Relaxed crystal structures

Cs2Sb3 (Fmmm), relaxed in HSEsol:
{"group": "Fmmm", "cell": {"a": 10.031, "b": 11.202, "c": 16.865}, "sites": [["Cs", "8f", 0.25, 0.25, 0.25], ["Cs", "8h", 0, 0.2546, 0], ["Sb", "8i", 0, 0, 0.1628], ["Sb", "16n", 0.2369, 0, 0.0812]]}

CsSb2 (C2/m), relaxed in HSEsol:
{"group": "C2/m", "cell": {"a": 14.651, "b": 4.252, "c": 7.498, "beta": 94.05}, "sites": [["Cs", "4i", 0.3736, 0, 0.3775], ["Sb", "4i", 0.0585, 0, 0.1622], ["Sb", "4i", 0.6853, 0, 0.1137]]}

Cs3Sb7 (R3m), relaxed in HSEsol:
{"group": "R3m", "cell": {"a": 11.269, "c": 13.582}, "sites": [["Cs", "9b", 0.5034, 0.4966, 0], ["Sb", "3a", 0, 0, 0.1578], ["Sb", "9b", 0.1268, 0.8732, 0.0661], ["Sb", "9b", 0.0852, 0.9148, 0.8746]]}

CsSb (P3121), relaxed in HSEsol:
{"group": "P3_121", "cell": {"a": 7.291, "c": 6.311}, "sites": [["Cs", "3b", 0.4147, 0, "5/6"], ["Sb", "3a", 0.1509, 0, "1/3"]]}

CsSb (P41), relaxed in HSEsol:
{"group": "P4_1", "cell": {"a": 7.568, "c": 7.174}, "sites": [["Cs", "4a", 0.3621, 0.1448, 0.5], ["Sb", "4a", 0.1841, 0.0905, 0.012]]}

Cs2PtSb2 (Cmmm), relaxed in r2SCAN:
{"group": "Cmmm", "cell": {"a": 7.939, "b": 11.181, "c": 4.427}, "sites": [["Cs", "4i", 0, 0.3085, 0], ["Pt", "2a", 0, 0, 0], ["Sb", "4h", 0.1847, 0, 0.5]]}

Cs2PtSb2 (Cmcm), relaxed in HSEsol:
{"group": "Cmcm", "cell": {"a": 6.514, "b": 19.43, "c": 6.332}, "sites": [["Cs", "4c", 0.5, 0.9473, 0.25], ["Cs", "4c", 0, 0.7117, 0.25], ["Pt", "4c", 0, 0.999, 0.25], ["Sb", "8f", 0, 0.11, 0.0088]]}

Cs2PtSb2 (Cmcm), relaxed in HSEsol:
{"group": "Cmcm", "cell": {"a": 14.664, "b": 7.745, "c": 7.255}, "sites": [["Cs", "8g", 0.1409, 0.6835, 0.25], ["Pt", "4a", 0, 0, 0], ["Sb", "8g", 0.0943, 0.172, 0.25]]}

Cs2PdSb2 (Cmcm), relaxed in HSEsol:
{"group": "Cmcm", "cell": {"a": 14.659, "b": 7.779, "c": 7.195}, "sites": [["Cs", "8g", 0.1439, 0.681, 0.25], ["Pd", "4a", 0, 0, 0], ["Sb", "8g", 0.0936, 0.1754, 0.25]]}

Cs2PtSb2 (Cmcm), relaxed in HSEsol:
{"group": "Cmcm", "cell": {"a": 7.428, "b": 14.97, "c": 6.853}, "sites": [["Cs", "4c", 0, 0.8025, 0.25], ["Cs", "4c", 0, 0.3983, 0.25], ["Pt", "4a", 0, 0, 0], ["Sb", "8g", 0.1868, 0.0975, 0.25]]}

CsAuSb (Cmcm), relaxed in r2SCAN:
{"group": "Cmcm", "cell": {"a": 8.502, "b": 14.801, "c": 7.511}, "sites": [["Cs", "4c", 0, 0.8157, 0.25], ["Cs", "4c", 0, 0.3897, 0.25], ["Au", "8e", 0.1779, 0, 0], ["Sb", "8g", 0.1749, 0.1256, 0.25]]}

CsAuSb (Cmcm), relaxed in HSEsol:
{"group": "Cmcm", "cell": {"a": 15.07, "b": 8.456, "c": 7.615}, "sites": [["Cs", "8g", 0.1605, 0.662, 0.25], ["Au", "8e", 0.0986, 0, 0], ["Sb", "8g", 0.0958, 0.2122, 0.25]]}

CsAuSb (Cmce), relaxed in r2SCAN:
{"group": "Cmce", "cell": {"a": 7.528, "b": 13.789, "c": 9.054}, "sites": [["Cs", "8f", 0, 0.1297, 0.612], ["Au", "8e", 0.25, 0.0963, 0.25], ["Sb", "8f", 0, 0.0995, 0.0454]]}

CsAgSb (Cmcm), relaxed in r2SCAN:
{"group": "Cmcm", "cell": {"a": 15.077, "b": 8.989, "c": 7.379}, "sites": [["Cs", "8g", 0.1576, 0.6486, 0.25], ["Ag", "8e", 0.0982, 0, 0], ["Sb", "8g", 0.0971, 0.2167, 0.25]]}

Cs2NaSb3 (C2), relaxed in r2SCAN:
{"group": "C2", "cell": {"a": 14.124, "b": 5.774, "c": 6.414, "beta": 95.27}, "sites": [["Cs", "4c", 0.1904, 0.74, 0.1973], ["Na", "2b", 0, 0.4011, 0.5], ["Sb", "2a", 0, 0.2, 0], ["Sb", "4c", 0.0703, 0.9097, 0.6774]]}

CsAuSb (Cmcm), relaxed in HSEsol:
{"group": "Cmcm", "cell": {"a": 8.453, "b": 14.572, "c": 7.383}, "sites": [["Cs", "4c", 0, 0.1119, 0.25], ["Cs", "4c", 0, 0.6866, 0.25], ["Au", "8e", 0.3235, 0, 0], ["Sb", "8g", 0.1732, 0.3729, 0.25]]}

Cs2KSb3 (C2), relaxed in HSEsol:
{"group": "C2", "cell": {"a": 13.115, "b": 6.553, "c": 6.305, "beta": 91.63}, "sites": [["Cs", "4c", 0.2003, 0.771, 0.1753], ["K", "2b", 0, 0.4106, 0.5], ["Sb", "2a", 0, 0.1725, 0], ["Sb", "4c", 0.0726, 0.9182, 0.6703]]}
